Relaxed structures from a DFT study of an adatom of Se on the Se face on free-standing monolayer MoSSe (Janus 2H)

They can include metastable forms and reference structures, such as a clean host or a free molecule. Learned potentials proposed many of the starting structures, and made any amorphous part.

A slab (Mo36S36Se37, charge -1, net moment 1 μB), relaxed in HSE06:
109
Lattice="19.289 0 0 -9.6445 16.7047 0 0 0 19" pbc="T T F"
Se 8.018 15.776 6.708
Se 8.036 15.776 9.043
Se 0.001 1.853 9.069
Se 3.214 1.855 9.081
Se 6.429 1.856 9.081
Se 9.647 1.856 9.081
Se 12.862 1.855 9.081
Se 16.075 1.853 9.07
Se -1.607 4.634 9.077
Se 1.606 4.637 9.079
Se 4.823 4.639 9.081
Se 8.038 4.64 9.082
Se 11.254 4.639 9.081
Se 14.47 4.637 9.079
Se -3.214 7.423 9.078
Se 0 7.423 9.078
Se 3.216 7.424 9.08
Se 6.431 7.425 9.081
Se 9.645 7.425 9.081
Se 12.86 7.424 9.08
Se -4.822 10.209 9.078
Se -1.607 10.208 9.077
Se 1.609 10.209 9.077
Se 4.824 10.212 9.079
Se 8.038 10.21 9.081
Se 11.251 10.212 9.079
Se -6.434 12.996 9.078
Se -3.215 12.993 9.078
Se 0.002 12.992 9.078
Se 3.221 12.995 9.077
Se 6.433 12.994 9.069
Se 9.643 12.994 9.07
Se -8.039 15.778 9.07
Se -4.825 15.776 9.079
Se -1.607 15.777 9.08
Se 1.612 15.776 9.079
Se 4.825 15.778 9.069
Mo 3.218 0.001 10.763
Mo 12.858 0.001 10.763
Mo -1.606 2.78 10.759
Mo 1.61 2.785 10.763
Mo 4.823 2.784 10.763
Mo 8.038 2.783 10.763
Mo 11.254 2.784 10.763
Mo 14.466 2.785 10.763
Mo -3.213 5.568 10.76
Mo 0 5.568 10.76
Mo 3.214 5.569 10.762
Mo 6.43 5.569 10.763
Mo 9.646 5.569 10.763
Mo 12.862 5.569 10.762
Mo -4.82 8.353 10.76
Mo -1.607 8.353 10.759
Mo 1.607 8.353 10.76
Mo 4.822 8.354 10.762
Mo 8.038 8.353 10.763
Mo 11.254 8.354 10.762
Mo -6.428 11.137 10.76
Mo -3.214 11.136 10.759
Mo 0 11.136 10.759
Mo 3.215 11.137 10.76
Mo 6.43 11.134 10.763
Mo 9.645 11.134 10.763
Mo -8.039 13.922 10.759
Mo -4.822 13.919 10.76
Mo -1.607 13.919 10.76
Mo 1.609 13.919 10.76
Mo 4.826 13.922 10.759
Mo 8.038 13.934 10.763
Mo -3.215 16.703 10.762
Mo 0.002 16.702 10.762
Mo 6.442 16.698 10.763
Mo 9.633 16.698 10.763
S -0.001 1.852 12.275
S 3.214 1.855 12.277
S 6.43 1.854 12.277
S 9.646 1.854 12.277
S 12.862 1.855 12.277
S 16.077 1.852 12.275
S -1.606 4.637 12.274
S 1.606 4.641 12.277
S 4.821 4.641 12.277
S 8.038 4.64 12.277
S 11.255 4.641 12.277
S 14.47 4.641 12.277
S -3.213 7.425 12.275
S 0 7.425 12.275
S 3.213 7.425 12.276
S 6.429 7.426 12.277
S 9.647 7.426 12.277
S 12.862 7.425 12.276
S -4.82 10.209 12.275
S -1.607 10.208 12.275
S 1.607 10.209 12.275
S 4.821 10.21 12.277
S 8.038 10.21 12.277
S 11.255 10.21 12.277
S -6.432 12.994 12.274
S -3.214 12.991 12.275
S 0.001 12.991 12.275
S 3.219 12.994 12.274
S 6.433 12.996 12.275
S 9.642 12.996 12.275
S -8.041 15.777 12.275
S -4.822 15.774 12.277
S -1.607 15.774 12.276
S 1.609 15.774 12.277
S 4.828 15.777 12.275
S 8.037 15.777 12.292

A slab (Mo36S36Se37, charge -1, net moment 1 μB), relaxed in HSE06:
109
Lattice="19.289 0 0 -9.6445 16.7047 0 0 0 19" pbc="T T F"
Se 8.053 15.779 6.82
Se 0.009 1.864 8.972
Se 3.218 1.858 8.982
Se 6.43 1.857 8.98
Se 9.643 1.857 8.98
Se 12.856 1.859 8.981
Se 16.065 1.865 8.972
Se -1.607 4.638 8.978
Se 1.61 4.644 8.977
Se 4.823 4.64 8.98
Se 8.037 4.64 8.981
Se 11.25 4.641 8.98
Se 14.464 4.645 8.976
Se -3.215 7.425 8.975
Se 0 7.424 8.975
Se 3.216 7.423 8.978
Se 6.43 7.423 8.98
Se 9.644 7.423 8.98
Se 12.859 7.424 8.977
Se -4.822 10.208 8.975
Se -1.607 10.208 8.975
Se 1.607 10.208 8.975
Se 4.821 10.204 8.977
Se 8.038 10.204 8.981
Se 11.254 10.204 8.976
Se -6.431 12.994 8.978
Se -3.215 12.993 8.975
Se -0.001 12.992 8.975
Se 3.216 12.993 8.977
Se 6.427 12.981 8.973
Se 9.648 12.98 8.972
Se -8.025 15.781 8.972
Se -4.818 15.777 8.977
Se -1.608 15.778 8.978
Se 1.603 15.778 8.977
Se 4.811 15.78 8.973
Se 8.039 15.777 9.061
Mo 0.042 0.024 10.661
Mo 6.431 0 10.66
Mo 9.642 0 10.658
Mo 16.035 0.025 10.662
Mo -1.606 2.779 10.658
Mo 1.606 2.791 10.661
Mo 4.824 2.785 10.66
Mo 8.037 2.784 10.662
Mo 11.25 2.785 10.662
Mo 14.467 2.792 10.658
Mo -3.216 5.57 10.657
Mo 0.001 5.57 10.655
Mo 3.216 5.569 10.66
Mo 6.429 5.568 10.662
Mo 9.644 5.568 10.66
Mo 12.859 5.571 10.66
Mo 8.037 8.35 10.662
Mo -4.822 8.353 10.655
Mo -1.607 8.352 10.656
Mo 1.606 8.352 10.657
Mo 4.822 8.35 10.658
Mo 11.254 8.351 10.66
Mo -6.429 11.134 10.657
Mo -3.215 11.137 10.656
Mo 0 11.136 10.654
Mo 3.213 11.135 10.657
Mo 6.425 11.133 10.66
Mo 9.652 11.133 10.658
Mo -4.82 13.921 10.655
Mo -1.608 13.92 10.657
Mo 1.606 13.92 10.657
Mo 4.825 13.922 10.656
Mo 8.039 13.873 10.662
Mo 11.248 13.924 10.658
Mo -6.424 16.7 10.661
Mo 3.21 16.702 10.66
S 8.039 15.777 12.133
S 0.005 1.867 12.18
S 3.217 1.857 12.171
S 6.429 1.856 12.174
S 9.643 1.854 12.174
S 12.86 1.858 12.17
S 16.068 1.87 12.178
S -1.606 4.64 12.167
S 1.606 4.646 12.172
S 4.822 4.64 12.174
S 8.038 4.641 12.174
S 11.251 4.642 12.173
S 14.466 4.644 12.172
S -3.215 7.426 12.169
S -0.001 7.424 12.169
S 3.214 7.426 12.171
S 6.427 7.424 12.174
S 9.645 7.422 12.174
S 12.863 7.426 12.172
S -4.821 10.207 12.169
S -1.606 10.209 12.168
S 1.605 10.209 12.169
S 4.818 10.204 12.171
S 8.04 10.208 12.171
S 11.256 10.206 12.173
S -6.429 12.993 12.167
S -3.216 12.992 12.17
S -0.001 12.99 12.169
S 3.217 12.993 12.167
S 6.421 12.983 12.178
S 9.653 12.98 12.179
S -8.025 15.776 12.18
S -4.818 15.772 12.173
S -1.606 15.775 12.171
S 1.602 15.776 12.171
S 4.809 15.773 12.177

A slab (Mo36S36Se37, charge -2), relaxed in HSE06:
109
Lattice="19.289 0 0 -9.6445 16.7047 0 0 0 19" pbc="T T F"
Se 7.994 15.763 6.602
Se 8.034 15.775 8.973
Se -0.002 1.849 9.12
Se 16.077 1.849 9.12
Se 3.215 1.856 9.14
Se 6.429 1.855 9.145
Se 9.647 1.855 9.145
Se 12.861 1.855 9.14
Se -1.607 4.63 9.137
Se 1.603 4.636 9.14
Se 4.822 4.639 9.145
Se 8.038 4.64 9.148
Se 11.254 4.639 9.145
Se 14.473 4.636 9.141
Se -3.213 7.423 9.143
Se -0.001 7.423 9.143
Se 3.214 7.425 9.145
Se 6.431 7.426 9.145
Se 9.645 7.426 9.145
Se 12.861 7.425 9.145
Se -4.822 10.21 9.143
Se -1.607 10.208 9.144
Se 1.608 10.21 9.143
Se 4.824 10.215 9.14
Se 8.038 10.21 9.14
Se 11.251 10.215 9.14
Se -6.438 12.998 9.137
Se -3.216 12.992 9.143
Se 0.002 12.992 9.143
Se 3.224 12.997 9.137
Se 6.435 12.998 9.119
Se 9.64 12.998 9.12
Se -8.044 15.778 9.12
Se -4.828 15.775 9.14
Se -1.607 15.775 9.145
Se 1.615 15.774 9.14
Se 4.83 15.778 9.119
Mo 3.22 0.009 10.822
Mo 12.855 0.009 10.822
Mo 1.619 2.784 10.822
Mo 4.822 2.784 10.826
Mo 8.038 2.782 10.827
Mo 11.254 2.784 10.826
Mo 14.458 2.783 10.822
Mo 17.683 2.777 10.813
Mo -3.21 5.567 10.823
Mo -0.003 5.567 10.823
Mo 3.211 5.569 10.825
Mo 6.429 5.569 10.826
Mo 9.647 5.569 10.827
Mo 12.865 5.569 10.825
Mo -4.82 8.353 10.825
Mo -1.607 8.353 10.825
Mo 1.606 8.353 10.825
Mo 4.82 8.356 10.825
Mo 8.038 8.354 10.826
Mo 11.256 8.356 10.825
Mo -6.428 11.141 10.823
Mo -3.213 11.136 10.825
Mo 0 11.136 10.825
Mo 3.215 11.141 10.823
Mo 6.436 11.128 10.822
Mo 9.64 11.128 10.822
Mo -4.825 13.918 10.823
Mo -1.607 13.919 10.825
Mo 1.611 13.918 10.823
Mo 4.829 13.924 10.813
Mo 11.247 13.924 10.813
Mo 8.037 14.006 10.801
Mo -3.216 16.7 10.825
Mo 0.003 16.7 10.825
Mo 6.505 16.662 10.801
Mo 9.57 16.662 10.802
S -0.005 1.826 12.314
S 16.082 1.826 12.314
S 3.213 1.854 12.339
S 6.429 1.852 12.34
S 9.647 1.852 12.34
S 12.863 1.854 12.339
S -1.607 4.627 12.335
S 1.603 4.636 12.339
S 4.819 4.641 12.34
S 8.038 4.64 12.34
S 11.257 4.641 12.34
S 14.473 4.636 12.339
S -3.212 7.423 12.34
S -0.001 7.423 12.34
S 3.212 7.426 12.34
S 6.428 7.428 12.34
S 9.648 7.428 12.34
S 12.863 7.426 12.341
S -4.822 10.211 12.34
S -1.607 10.208 12.341
S 1.609 10.211 12.34
S 4.823 10.215 12.339
S 8.038 10.212 12.339
S 11.252 10.216 12.339
S -6.441 12.999 12.335
S -3.216 12.992 12.34
S 0.003 12.992 12.339
S 3.227 12.999 12.335
S 6.453 13.013 12.314
S 9.623 13.013 12.314
S -8.066 15.787 12.314
S -4.828 15.774 12.339
S -1.607 15.773 12.34
S 1.614 15.774 12.339
S 4.852 15.786 12.314
S 8.037 15.776 12.398

A slab (Mo36S36Se37, charge -2), relaxed in HSE06:
109
Lattice="19.289 0 0 -9.6445 16.7047 0 0 0 19" pbc="T T F"
Se 9.639 14.847 6.744
Se 0 1.85 9.032
Se -1.608 4.635 9.048
Se 1.607 4.635 9.048
Se 0 7.424 9.045
Se -4.827 10.21 9.048
Se -1.608 10.208 9.046
Se 1.607 10.208 9.046
Se 4.826 10.211 9.048
Se -6.435 12.995 9.032
Se -3.219 12.995 9.048
Se 3.219 12.995 9.048
Se 6.434 12.995 9.033
Se 9.644 13.033 8.954
Se -8.072 15.756 8.955
Se 8.073 15.756 8.953
Se 3.21 1.839 9.054
Se 16.079 1.838 9.054
Se 6.425 1.853 9.063
Se 9.644 1.856 9.062
Se 12.863 1.853 9.063
Se 4.821 4.635 9.056
Se 8.037 4.64 9.062
Se 11.252 4.64 9.062
Se 14.468 4.635 9.057
Se -3.217 7.423 9.051
Se 3.217 7.423 9.051
Se 6.433 7.428 9.056
Se 9.644 7.429 9.063
Se 12.855 7.428 9.056
Se 8.05 10.221 9.054
Se 11.239 10.221 9.054
Se 0 12.995 9.051
Se -4.84 15.781 9.054
Se -1.612 15.778 9.057
Se 1.612 15.778 9.057
Se 4.839 15.781 9.054
Mo -1.607 2.78 10.726
Mo 1.607 2.78 10.726
Mo 4.817 2.784 10.741
Mo 8.035 2.783 10.743
Mo 11.253 2.783 10.743
Mo 14.471 2.784 10.741
Mo -3.212 5.568 10.733
Mo 0 5.571 10.728
Mo 3.211 5.569 10.733
Mo 6.426 5.57 10.739
Mo 9.644 5.57 10.743
Mo 12.863 5.57 10.739
Mo -4.82 8.355 10.733
Mo -1.606 8.353 10.728
Mo 1.606 8.353 10.728
Mo 4.82 8.355 10.733
Mo 8.035 8.356 10.741
Mo 11.254 8.356 10.741
Mo -6.432 11.138 10.726
Mo -3.213 11.135 10.728
Mo 0 11.135 10.728
Mo 3.212 11.135 10.728
Mo 6.432 11.138 10.726
Mo -4.826 13.922 10.726
Mo -1.609 13.917 10.733
Mo 1.608 13.917 10.733
Mo 4.825 13.922 10.726
Mo 8.056 13.932 10.696
Mo 11.232 13.931 10.696
Mo -3.218 16.7 10.741
Mo 0 16.701 10.739
Mo 3.217 16.7 10.741
Mo 9.644 16.682 10.696
Mo 9.644 11.147 10.756
Mo -6.439 16.699 10.756
Mo 6.439 16.699 10.756
S 0 1.838 12.228
S -1.602 4.636 12.243
S 1.601 4.636 12.243
S -3.211 7.426 12.246
S 0 7.425 12.244
S 3.211 7.426 12.246
S -4.823 10.215 12.243
S -1.607 10.208 12.244
S 1.607 10.208 12.244
S 4.823 10.215 12.243
S -6.446 13.001 12.228
S -3.221 12.989 12.243
S 0 12.988 12.246
S 3.221 12.989 12.243
S 6.445 13.001 12.228
S 9.644 13.016 12.233
S -8.058 15.765 12.233
S 8.057 15.764 12.234
S 3.203 1.857 12.253
S 6.423 1.852 12.255
S 9.644 1.852 12.256
S 12.865 1.852 12.255
S 16.086 1.857 12.253
S 4.815 4.642 12.253
S 8.033 4.642 12.256
S 11.255 4.642 12.256
S 14.473 4.642 12.253
S 6.424 7.429 12.253
S 9.644 7.431 12.255
S 12.864 7.429 12.253
S 8.03 10.218 12.253
S 11.258 10.218 12.253
S -4.828 15.766 12.253
S -1.609 15.77 12.253
S 1.609 15.77 12.253
S 4.827 15.766 12.254

A slab (Mo36S36Se37, charge -1, net moment 1 μB), relaxed in HSE06:
109
Lattice="19.289 0 0 -9.6445 16.7047 0 0 0 19" pbc="T T F"
Se 9.643 13.87 6.733
Se -6.432 13 9.05
Se 6.432 13 9.05
Se 9.645 13.05 8.98
Se -8.032 15.788 9.042
Se 8.032 15.787 9.042
Se 0 1.864 9.057
Se 3.214 1.864 9.064
Se 6.429 1.864 9.069
Se 9.645 1.865 9.07
Se 12.861 1.864 9.069
Se 16.075 1.864 9.064
Se -1.607 4.649 9.062
Se 1.608 4.649 9.062
Se 4.823 4.648 9.067
Se 8.038 4.649 9.071
Se 11.251 4.649 9.071
Se 14.466 4.648 9.067
Se -3.216 7.433 9.063
Se 0 7.433 9.061
Se 3.217 7.433 9.063
Se 6.433 7.434 9.066
Se 9.645 7.434 9.074
Se 12.857 7.434 9.066
Se -4.826 10.217 9.061
Se -1.608 10.216 9.059
Se 1.608 10.216 9.059
Se 4.826 10.217 9.061
Se 8.043 10.217 9.063
Se 11.246 10.217 9.063
Se -3.217 13.001 9.06
Se 0 13.002 9.062
Se 3.218 13.001 9.06
Se -4.827 15.788 9.064
Se -1.609 15.786 9.066
Se 1.609 15.786 9.066
Se 4.827 15.788 9.064
Mo 0 0.005 10.733
Mo 3.212 0.012 10.75
Mo 6.428 0.007 10.749
Mo 9.645 0.006 10.749
Mo 12.861 0.007 10.749
Mo 16.077 0.012 10.75
Mo -1.606 2.794 10.743
Mo 1.607 2.794 10.743
Mo 4.82 2.793 10.749
Mo 14.469 2.793 10.749
Mo -3.213 5.578 10.746
Mo 0 5.578 10.743
Mo 3.213 5.578 10.746
Mo -4.821 8.361 10.745
Mo -1.607 8.361 10.743
Mo 1.607 8.361 10.743
Mo 4.822 8.361 10.746
Mo -6.431 11.145 10.74
Mo -3.214 11.143 10.741
Mo 0 11.144 10.742
Mo 3.214 11.143 10.741
Mo 6.432 11.145 10.74
Mo -8.041 13.94 10.725
Mo -4.825 13.928 10.74
Mo -1.608 13.927 10.744
Mo 1.609 13.927 10.744
Mo 4.825 13.928 10.74
Mo 8.041 13.939 10.725
Mo 8.036 2.792 10.751
Mo 11.253 2.792 10.751
Mo 6.428 5.577 10.75
Mo 9.645 5.576 10.754
Mo 12.861 5.577 10.75
Mo 8.034 8.358 10.753
Mo 11.255 8.358 10.753
Mo 9.645 11.143 10.769
S -6.438 13.003 12.25
S 6.438 13.003 12.25
S 9.645 13.014 12.245
S 0 1.859 12.253
S 3.209 1.867 12.263
S 6.426 1.863 12.264
S 9.645 1.862 12.265
S 12.863 1.863 12.264
S 16.08 1.867 12.263
S -1.605 4.649 12.259
S 1.605 4.649 12.259
S 4.818 4.65 12.264
S 8.035 4.648 12.267
S 11.255 4.648 12.267
S 14.471 4.65 12.264
S -3.213 7.434 12.26
S 0 7.434 12.258
S 3.213 7.434 12.26
S 6.425 7.433 12.266
S 9.645 7.434 12.267
S 12.864 7.433 12.266
S -4.823 10.22 12.257
S -1.607 10.217 12.258
S 1.607 10.217 12.258
S 4.823 10.22 12.257
S 8.033 10.218 12.267
S 11.257 10.218 12.267
S -3.219 12.999 12.256
S 0 12.998 12.258
S 3.219 12.999 12.256
S -8.044 15.783 12.254
S -4.827 15.78 12.26
S -1.609 15.781 12.262
S 1.609 15.781 12.262
S 4.827 15.78 12.26
S 8.045 15.783 12.254

A slab (Mo36S36Se37), relaxed in rev-vdW-DF2:
109
Lattice="19.416 0 0 -9.708 16.8147 0 0 0 19" pbc="T T F"
Se 8.093 15.881 6.792
Se 16.172 1.871 8.949
Se 1.62 4.671 8.949
Se 14.56 4.672 8.949
Se -3.236 7.472 8.946
Se 0 7.472 8.946
Se 3.237 7.472 8.948
Se 12.943 7.473 8.949
Se -4.855 10.276 8.947
Se -1.618 10.276 8.946
Se 1.619 10.276 8.946
Se 4.854 10.273 8.948
Se 11.326 10.273 8.95
Se -3.237 13.079 8.946
Se 0 13.079 8.946
Se 3.24 13.081 8.95
Se 6.474 13.071 8.95
Se -1.618 15.882 8.948
Se 1.615 15.882 8.948
Se 4.848 15.886 8.949
Se 0.007 1.87 8.951
Se 3.237 1.868 8.956
Se 6.472 1.869 8.951
Se 9.708 1.869 8.95
Se 12.942 1.869 8.953
Se -1.618 4.665 8.951
Se 4.855 4.67 8.951
Se 8.09 4.671 8.952
Se 11.325 4.671 8.951
Se 6.473 7.473 8.951
Se 9.707 7.473 8.951
Se 8.091 10.274 8.954
Se -6.478 13.081 8.952
Se 9.706 13.071 8.95
Se -8.084 15.886 8.952
Se -4.853 15.882 8.95
Se 8.091 15.881 9.049
Mo 0.041 0.024 10.675
Mo 6.473 0 10.657
Mo 9.707 0 10.656
Mo 16.138 0.024 10.673
Mo 1.616 2.809 10.662
Mo 4.856 2.804 10.66
Mo 8.09 2.802 10.658
Mo 11.324 2.803 10.659
Mo 14.563 2.808 10.66
Mo 17.797 2.796 10.661
Mo -3.237 5.606 10.655
Mo 0.002 5.605 10.655
Mo 3.237 5.606 10.657
Mo 6.472 5.605 10.658
Mo 9.708 5.605 10.658
Mo 12.943 5.606 10.657
Mo -4.853 8.408 10.654
Mo -1.618 8.407 10.653
Mo 1.618 8.408 10.653
Mo 4.854 8.406 10.656
Mo 8.09 8.406 10.659
Mo 11.326 8.406 10.657
Mo -6.472 11.208 10.656
Mo -3.236 11.21 10.653
Mo 0 11.21 10.652
Mo 3.236 11.208 10.654
Mo 6.466 11.208 10.66
Mo 9.714 11.208 10.661
Mo -4.853 14.013 10.655
Mo -1.618 14.012 10.653
Mo 1.616 14.013 10.654
Mo 4.858 14.015 10.66
Mo 8.09 13.965 10.674
Mo 11.321 14.015 10.663
Mo -6.467 16.81 10.663
Mo 3.231 16.811 10.659
S 0.005 1.884 12.207
S 3.238 1.87 12.193
S 6.473 1.868 12.192
S 9.707 1.868 12.192
S 12.942 1.869 12.191
S 16.173 1.883 12.206
S -1.618 4.672 12.188
S 1.619 4.677 12.192
S 4.854 4.672 12.192
S 8.09 4.671 12.192
S 11.326 4.672 12.192
S 14.561 4.676 12.192
S -3.235 7.474 12.188
S 0 7.475 12.187
S 3.234 7.474 12.189
S 6.471 7.473 12.192
S 9.709 7.473 12.192
S 12.946 7.474 12.19
S -4.852 10.275 12.188
S -1.618 10.276 12.186
S 1.617 10.276 12.187
S 4.85 10.272 12.191
S 8.089 10.274 12.192
S 11.331 10.272 12.193
S -6.471 13.077 12.189
S -3.235 13.077 12.188
S 0 13.077 12.187
S 3.235 13.078 12.187
S 6.461 13.066 12.205
S 9.718 13.066 12.208
S -8.073 15.877 12.208
S -4.848 15.877 12.193
S -1.617 15.878 12.189
S 1.613 15.878 12.191
S 4.837 15.877 12.206
S 8.09 15.881 12.167

A slab (Mo36S36Se37, charge -1, net moment 1 μB), relaxed in r2SCAN+rVV10:
109
Lattice="19.4219 0 0 -9.7109 16.8198 0 0 0 19" pbc="T T F"
Se 9.712 13.089 6.71
Se 9.711 13.09 9.039
Se 0 1.869 9.056
Se 3.234 1.875 9.057
Se 6.473 1.876 9.059
Se 9.711 1.878 9.06
Se 12.949 1.876 9.059
Se 16.187 1.875 9.057
Se -1.618 4.68 9.055
Se 1.618 4.68 9.055
Se 4.856 4.681 9.057
Se 8.093 4.682 9.059
Se 11.329 4.682 9.059
Se 14.566 4.681 9.057
Se -3.238 7.485 9.055
Se 0 7.484 9.054
Se 3.238 7.485 9.055
Se 6.476 7.488 9.057
Se 9.711 7.488 9.061
Se 12.946 7.488 9.057
Se -4.862 10.291 9.056
Se -1.62 10.288 9.055
Se 1.62 10.288 9.055
Se 4.862 10.291 9.056
Se 8.097 10.29 9.051
Se 11.325 10.29 9.051
Se -6.478 13.093 9.051
Se -3.241 13.09 9.057
Se 0 13.091 9.057
Se 3.241 13.09 9.057
Se 6.478 13.093 9.051
Se -8.093 15.89 9.051
Se -4.858 15.892 9.061
Se -1.62 15.894 9.059
Se 1.62 15.894 9.059
Se 4.859 15.892 9.061
Se 8.093 15.89 9.051
Mo 0 0.004 10.748
Mo 9.711 0.007 10.749
Mo -1.617 2.813 10.746
Mo 1.617 2.813 10.746
Mo 4.853 2.813 10.748
Mo 8.091 2.813 10.749
Mo 11.331 2.813 10.749
Mo 14.569 2.813 10.748
Mo -3.235 5.616 10.745
Mo 0 5.616 10.744
Mo 3.235 5.616 10.745
Mo 6.472 5.617 10.748
Mo 12.95 5.617 10.748
Mo -4.854 8.42 10.746
Mo -1.618 8.418 10.744
Mo 1.618 8.418 10.744
Mo 4.854 8.419 10.746
Mo -6.477 11.224 10.748
Mo -3.237 11.22 10.746
Mo 0 11.22 10.745
Mo 3.237 11.22 10.746
Mo 6.478 11.224 10.748
Mo -1.619 14.023 10.748
Mo 1.619 14.023 10.748
Mo 3.238 0.011 10.751
Mo 6.473 0.008 10.75
Mo 12.949 0.008 10.75
Mo 16.184 0.011 10.751
Mo 9.711 5.616 10.75
Mo 8.091 8.417 10.751
Mo 11.331 8.417 10.751
Mo 9.711 11.231 10.758
Mo -4.853 14.025 10.751
Mo 4.853 14.025 10.751
Mo 8.1 14.021 10.758
Mo 11.322 14.021 10.758
S 0 1.876 12.268
S 3.234 1.88 12.271
S 6.472 1.878 12.271
S 9.711 1.878 12.27
S 12.95 1.878 12.271
S 16.188 1.88 12.271
S -1.617 4.682 12.268
S 1.617 4.682 12.268
S 4.853 4.682 12.269
S 8.091 4.682 12.271
S 11.331 4.682 12.271
S 14.569 4.682 12.269
S -3.235 7.485 12.268
S 0 7.484 12.267
S 3.235 7.485 12.268
S 6.471 7.485 12.271
S 9.711 7.486 12.272
S 12.951 7.485 12.271
S -4.857 10.288 12.268
S -1.618 10.286 12.268
S 1.618 10.286 12.268
S 4.857 10.288 12.268
S 8.092 10.289 12.274
S 11.33 10.289 12.274
S -6.475 13.09 12.274
S -3.236 13.087 12.271
S 0 13.088 12.269
S 3.236 13.087 12.271
S 6.475 13.09 12.274
S 9.711 13.091 12.29
S -8.093 15.894 12.274
S -4.857 15.893 12.272
S -1.619 15.892 12.271
S 1.619 15.892 12.271
S 4.857 15.893 12.272
S 8.093 15.894 12.274

A slab (Mo36S36Se37, charge -1, net moment 1 μB), relaxed in rev-vdW-DF2:
109
Lattice="19.416 0 0 -9.708 16.8147 0 0 0 19" pbc="T T F"
Se 8.09 15.879 6.681
Se 8.09 15.88 9.048
Se -0.001 1.862 9.053
Se 3.232 1.866 9.062
Se 6.47 1.869 9.059
Se 9.71 1.869 9.059
Se 12.948 1.866 9.062
Se 16.181 1.862 9.053
Se -1.618 4.662 9.057
Se 1.615 4.667 9.058
Se 4.853 4.669 9.059
Se 8.09 4.671 9.06
Se 11.327 4.669 9.059
Se 14.565 4.667 9.058
Se -3.236 7.472 9.054
Se 0 7.472 9.054
Se 3.237 7.473 9.058
Se 6.473 7.475 9.059
Se 9.707 7.475 9.059
Se 12.943 7.473 9.058
Se -4.855 10.277 9.054
Se -1.618 10.276 9.054
Se 1.619 10.277 9.055
Se 4.856 10.28 9.058
Se 8.09 10.28 9.062
Se 11.324 10.28 9.058
Se -6.48 13.083 9.057
Se -3.237 13.078 9.054
Se 0.002 13.078 9.054
Se 3.244 13.083 9.058
Se 6.477 13.082 9.054
Se 9.703 13.082 9.054
Se -8.095 15.883 9.053
Se -4.859 15.88 9.058
Se -1.618 15.881 9.058
Se 1.623 15.88 9.058
Se 4.86 15.883 9.053
Mo 3.238 -0.001 10.769
Mo 12.942 -0.001 10.769
Mo 1.618 2.804 10.769
Mo 4.853 2.802 10.767
Mo 8.09 2.801 10.765
Mo 11.327 2.802 10.767
Mo 14.562 2.805 10.769
Mo 17.798 2.798 10.767
Mo -3.235 5.606 10.763
Mo -0.001 5.606 10.763
Mo 3.234 5.605 10.765
Mo 6.471 5.606 10.765
Mo 9.709 5.606 10.765
Mo 12.946 5.605 10.765
Mo -4.852 8.408 10.762
Mo -1.618 8.408 10.76
Mo 1.616 8.408 10.762
Mo 4.852 8.409 10.765
Mo 8.09 8.409 10.767
Mo 11.328 8.409 10.765
Mo -6.47 11.21 10.763
Mo -3.235 11.209 10.76
Mo -0.001 11.209 10.761
Mo 3.234 11.211 10.763
Mo 6.47 11.209 10.769
Mo 9.71 11.209 10.769
Mo -4.854 14.01 10.763
Mo -1.618 14.01 10.762
Mo 1.618 14.01 10.763
Mo 4.858 14.015 10.767
Mo 8.09 14.017 10.778
Mo 11.322 14.014 10.767
Mo -3.237 16.812 10.765
Mo 0.001 16.813 10.765
Mo 6.477 16.812 10.778
Mo 9.704 16.812 10.778
S -0.001 1.869 12.304
S 3.234 1.867 12.3
S 6.472 1.866 12.298
S 9.708 1.866 12.298
S 12.945 1.868 12.3
S 16.181 1.869 12.304
S -1.618 4.67 12.296
S 1.615 4.674 12.299
S 4.852 4.672 12.298
S 8.09 4.671 12.298
S 11.328 4.672 12.298
S 14.565 4.674 12.299
S -3.235 7.475 12.295
S -0.001 7.475 12.295
S 3.233 7.475 12.297
S 6.47 7.475 12.298
S 9.71 7.475 12.298
S 12.947 7.475 12.296
S -4.852 10.276 12.295
S -1.618 10.276 12.294
S 1.616 10.276 12.295
S 4.85 10.277 12.299
S 8.09 10.278 12.3
S 11.33 10.276 12.299
S -6.473 13.079 12.296
S -3.235 13.076 12.295
S -0.001 13.076 12.295
S 3.237 13.079 12.297
S 6.471 13.078 12.305
S 9.709 13.078 12.305
S -8.089 15.879 12.305
S -4.853 15.876 12.299
S -1.618 15.877 12.296
S 1.617 15.877 12.299
S 4.854 15.88 12.304
S 8.09 15.88 12.319
